Relaxed crystal structures

NaLaSe2 (R-3m), relaxed in HSE06:
{"group": "R-3m", "cell": {"a": 4.365, "c": 20.787}, "sites": [["Na", "3a", 0, 0, 0], ["La", "3b", 0, 0, 0.5], ["Se", "6c", 0, 0, 0.2461]]}

NaLaTe2 (R-3m), relaxed in HSE06:
{"group": "R-3m", "cell": {"a": 4.632, "c": 22.511}, "sites": [["Na", "3a", 0, 0, 0], ["La", "3b", 0, 0, 0.5], ["Te", "6c", 0, 0, 0.2472]]}

NaBiTe2 (R-3m), relaxed in HSE06:
{"group": "R-3m", "cell": {"a": 4.465, "c": 22.765}, "sites": [["Na", "3a", 0, 0, 0], ["Bi", "3b", 0, 0, 0.5], ["Te", "6c", 0, 0, 0.2454]]}

NaSr2As (R-3m), relaxed in HSE06:
{"group": "R-3m", "cell": {"a": 4.617, "c": 27.646}, "sites": [["Na", "3a", 0, 0, 0], ["As", "3b", 0, 0, 0.5], ["Sr", "6c", 0, 0, 0.2231]]}

NaAcTe2 (R-3m), relaxed in HSE06:
{"group": "R-3m", "cell": {"a": 4.764, "c": 22.664}, "sites": [["Na", "3a", 0, 0, 0], ["Ac", "3b", 0, 0, 0.5], ["Te", "6c", 0, 0, 0.2494]]}

NaBa2As (R-3m), relaxed in HSE06:
{"group": "R-3m", "cell": {"a": 4.822, "c": 29.12}, "sites": [["Na", "3a", 0, 0, 0], ["As", "3b", 0, 0, 0.5], ["Ba", "6c", 0, 0, 0.225]]}

NaCa2Sb (R-3m), relaxed in HSE06:
{"group": "R-3m", "cell": {"a": 4.705, "c": 25.265}, "sites": [["Na", "3a", 0, 0, 0], ["Sb", "3b", 0, 0, 0.5], ["Ca", "6c", 0, 0, 0.2264]]}

NaAcPo2 (R-3m), relaxed in HSE06:
{"group": "R-3m", "cell": {"a": 4.857, "c": 23.208}, "sites": [["Na", "3a", 0, 0, 0], ["Ac", "3b", 0, 0, 0.5], ["Po", "6c", 0, 0, 0.2505]]}

NaAcPo2 (I41/amd), relaxed in HSE06:
{"group": "I4_1/amd", "origin": 1, "cell": {"a": 6.769, "c": 13.845}, "sites": [["Na", "4a", 0, 0, 0], ["Ac", "4b", 0, 0, 0.5], ["Po", "8e", 0, 0, 0.255]]}

NaAcPo2 (P-3m1), relaxed in HSE06:
{"group": "P-3m1", "cell": {"a": 4.775, "c": 8.129}, "sites": [["Ac", "1a", 0, 0, 0], ["Na", "1b", 0, 0, 0.5], ["Po", "2d", "1/3", "2/3", 0.2481]]}
